Relaxed surfaces of HfFe4As2 (P42/mnm)

Miller indices refer to the conventional cell with roughly a = 7.0 Å, c = 3.8 Å. A slab's termination, or an adsorbate's site, needn't be the most stable one. Unless it was free, the lattice is the bulk crystal's, which may come from another functional.

A (110) slab (12 As, 24 Fe and 6 Hf atoms, net moment 58.3 μB), relaxed in r2SCAN with the first 14 atoms held:
42
Lattice="3.8478 0 0 0 10.057 0 0 0 28.8065" pbc="T T F"
Fe 0 2.79 12.528
Fe 0 7.267 12.528
As 0 5.028 13.349
Fe 1.924 1.279 13.488
Fe 1.924 8.778 13.488
Fe 1.924 3.75 14.04
Fe 1.924 6.307 14.04
As 0 0 14.178
Fe 0 2.238 14.999
Fe 0 7.819 14.999
Hf 1.924 0 16.278
As 1.924 2.929 16.278
Hf 0 5.028 16.278
As 1.924 7.128 16.278
Fe 0 2.452 7.773
As 0 5.028 7.798
Fe 0 7.605 7.773
As 0 0 7.979
Fe 1.924 3.799 8.791
Fe 1.924 6.258 8.791
Fe 1.924 1.266 8.924
Fe 1.924 8.791 8.924
Fe 0 3.06 10.026
Fe 0 6.997 10.026
Hf 0 0 10.999
As 1.924 2.106 11.182
As 1.924 7.951 11.182
Hf 1.924 5.028 11.335
Fe 0 2.289 17.626
Fe 0 7.768 17.626
As 0 0 18.341
Fe 1.924 3.721 18.508
Fe 1.924 6.336 18.508
As 0 5.028 19.083
Fe 1.924 1.299 19.223
Fe 1.924 8.758 19.223
Fe 0 2.861 20.243
Fe 0 7.196 20.243
Hf 1.924 5.028 20.975
Hf 0 0 21.059
As 1.924 2.082 21.637
As 1.924 7.975 21.637

A (211) slab (20 As, 40 Fe and 10 Hf atoms, net moment 100.9 μB), relaxed in r2SCAN:
70
Lattice="8.0856 0 0 -3.6621 9.8174 0 0 0 26.4775" pbc="T T F"
As 3.825 2.388 7.333
As -0.033 7.914 7.325
Fe 4.765 0.229 7.746
As -0.159 1.639 7.805
Fe 1.698 3.05 8.172
Hf 2.024 0.056 8.476
Fe -0.686 3.971 8.515
Fe 0.866 5.81 8.457
Fe -1.511 6.496 8.587
As 4.394 7.447 8.643
Fe 2.035 7.95 8.558
Hf 4.388 4.655 8.726
Fe 5.773 2.057 8.958
Fe 3.511 9.681 9.228
Fe 3.323 2.197 9.864
As 2.069 4.393 10.094
Fe 1.223 9.764 10.084
Fe -0.151 7.727 10.166
As 6.13 3.764 10.615
Fe -0.113 5.296 10.607
Hf 0.378 2.092 10.674
Fe 5.562 6.192 10.755
Fe -2.88 8.626 10.803
Hf 2.738 7.027 10.956
As 2.702 0.174 11.095
Fe 3.974 4.249 11.595
As 3.15 9.76 11.626
Fe 5.262 1.84 11.693
Fe 2.86 2.224 12.426
Fe 1.606 4.539 12.445
As 0.465 6.667 12.451
Fe -1.67 7.655 12.761
Fe 1.222 0.349 13
As 4.511 6.219 12.979
Hf -1.45 4.424 13.239
Hf 0.761 9.332 13.239
As 0.674 2.629 13.498
Fe 3.963 8.498 13.477
Fe 6.855 1.192 13.716
As 4.72 2.181 14.027
Fe 3.579 4.308 14.032
Fe 2.325 6.624 14.052
Fe -0.077 7.007 14.785
Fe 1.211 4.598 14.882
As -1.627 8.905 14.852
As 2.483 8.674 15.382
Hf 2.447 1.82 15.522
Fe -0.021 0.221 15.674
Fe -0.377 2.655 15.722
Hf 4.807 6.755 15.804
Fe 5.298 3.551 15.871
As -0.945 5.083 15.863
Fe 5.336 1.12 16.312
As 3.115 4.454 16.384
Fe 0.299 8.901 16.393
Fe 1.861 6.65 16.613
Fe -1.989 8.983 17.25
Fe -0.588 6.79 17.519
As 0.791 1.4 17.835
Hf 0.797 4.192 17.752
Fe 3.15 0.897 17.919
Fe 6.696 2.351 17.89
Fe 4.319 3.037 18.02
Fe 5.87 4.876 17.963
Hf 3.161 8.792 18.001
Fe 3.487 5.797 18.305
As 5.344 7.208 18.672
Fe 0.42 8.618 18.731
As 1.359 6.459 19.145
As 5.217 0.933 19.153

A (221) slab (20 As, 40 Fe and 10 Hf atoms, net moment 100.6 μB), relaxed in r2SCAN with the first 28 atoms held:
70
Lattice="10.057 0 0 5.0285 9.1927 0 0 0 25.1769" pbc="T T F"
Fe 7.267 7.142 10.639
Fe 12.847 7.142 10.639
Fe 2.79 2.521 10.675
Fe 7.267 2.521 10.675
Hf 5.028 4.832 10.657
As 7.957 4.832 10.657
As 12.157 4.832 10.657
Fe 3.75 0.084 10.888
Fe 6.307 0.084 10.888
As 5.028 2.072 11.363
Hf 10.057 6.442 11.709
As 10.057 1.619 12.056
Fe 8.778 3.607 12.531
Fe 11.336 3.607 12.531
Fe 2.238 1.17 12.744
Fe 7.819 1.17 12.744
Fe 7.267 5.743 12.78
Fe 12.847 5.743 12.78
Hf 5.028 8.053 12.762
As 7.957 8.053 12.762
As 12.157 8.053 12.762
Fe 3.75 3.305 12.993
Fe 6.307 3.305 12.993
As 5.028 5.293 13.467
Hf 5.028 0.47 13.814
As 10.057 4.84 14.161
Fe 8.778 6.828 14.636
Fe 11.336 6.828 14.636
As 5.028 4.472 7.677
Hf 10.057 0.021 8.011
As 2.003 1.861 8.221
As 8.054 1.861 8.221
Fe 3.698 6.45 8.408
Fe 6.359 6.45 8.408
Fe 2.869 4.047 8.597
Fe 7.188 4.047 8.597
As 10.057 8.388 8.556
Hf 5.028 1.92 8.737
Fe 7.718 8.744 8.732
Fe 12.396 8.744 8.732
Fe 8.787 6.356 8.949
Fe 11.327 6.356 8.949
Hf 10.057 3.249 9.727
As 5.028 7.628 10.12
Fe 1.293 0.54 10.388
Fe 8.764 0.54 10.388
Fe 7.164 8.92 14.84
Fe 12.949 8.92 14.84
As 2.924 2.031 14.858
As 7.133 2.031 14.858
Hf 10.057 2.063 14.898
Fe 7.837 4.367 14.938
Fe 12.277 4.367 14.938
Fe 3.726 6.336 15.118
Fe 6.331 6.336 15.118
Hf 5.028 3.621 15.811
As 5.028 8.235 15.825
Fe 3.786 0.551 16.506
Fe 6.271 0.551 16.506
Fe 7.668 7.411 16.749
Fe 12.446 7.411 16.749
Hf 10.057 5.034 16.785
Fe 1.369 0.666 16.944
Fe 8.688 0.666 16.944
Fe 2.195 2.927 16.972
Fe 7.862 2.927 16.972
As 10.057 7.722 16.974
As 3.058 5.097 17.229
As 6.999 5.097 17.229
As 10.057 2.499 17.868

A (210) slab (16 As, 32 Fe and 8 Hf atoms, net moment 79.1 μB), relaxed in r2SCAN with the first 23 atoms held:
56
Lattice="3.8478 0 0 0 15.9014 0 0 0 27.5922" pbc="T T F"
Fe 1.924 3.686 11.618
As 1.924 10.729 11.606
As 0 2.254 11.868
Fe 0 15.772 11.939
Hf 0 12.721 12.27
Fe 0 9.67 12.601
As 0 7.287 12.672
Fe 1.924 5.855 12.923
As 1.924 14.713 12.934
Fe 0 4.118 13.355
Fe 1.924 8.282 13.732
Hf 1.924 1.59 13.861
Fe 1.924 10.8 13.99
Fe 0 14.964 14.366
As 1.924 4.368 14.787
Fe 1.924 13.227 14.798
As 0 11.795 15.049
Fe 0 9.412 15.12
Hf 0 6.361 15.451
Fe 0 3.309 15.782
As 0 0.926 15.853
As 1.924 8.353 16.115
Fe 1.924 15.396 16.103
As 0 9.034 7.276
Fe 1.924 7.483 7.745
As 1.924 1.682 8.139
Hf 1.924 14.937 8.097
Fe 0 11.44 8.208
Fe 1.924 9.719 8.667
Fe 0 7.374 9.114
As 1.924 5.45 9.342
Fe 0 0.363 9.384
Hf 0 3.283 9.38
As 0 13.624 9.458
Fe 1.924 12.137 9.634
Fe 0 10.111 10.155
Fe 1.924 14.645 10.595
Fe 1.924 1.313 10.651
Hf 1.924 7.972 10.868
Fe 0 5.548 11.041
Fe 0 13.562 16.671
Fe 1.924 1.969 16.94
Hf 1.924 11.13 16.856
Fe 1.924 4.417 17.226
Fe 0 9.009 17.55
Fe 1.924 6.964 18.058
Hf 0 0.019 18.339
As 0 5.465 18.379
As 1.924 13.683 18.362
Fe 0 2.994 18.537
Fe 0 11.772 18.605
Fe 1.924 9.418 19.029
As 1.924 1.63 19.408
Fe 0 7.714 19.479
Fe 1.924 11.643 19.972
As 0 10.087 20.433
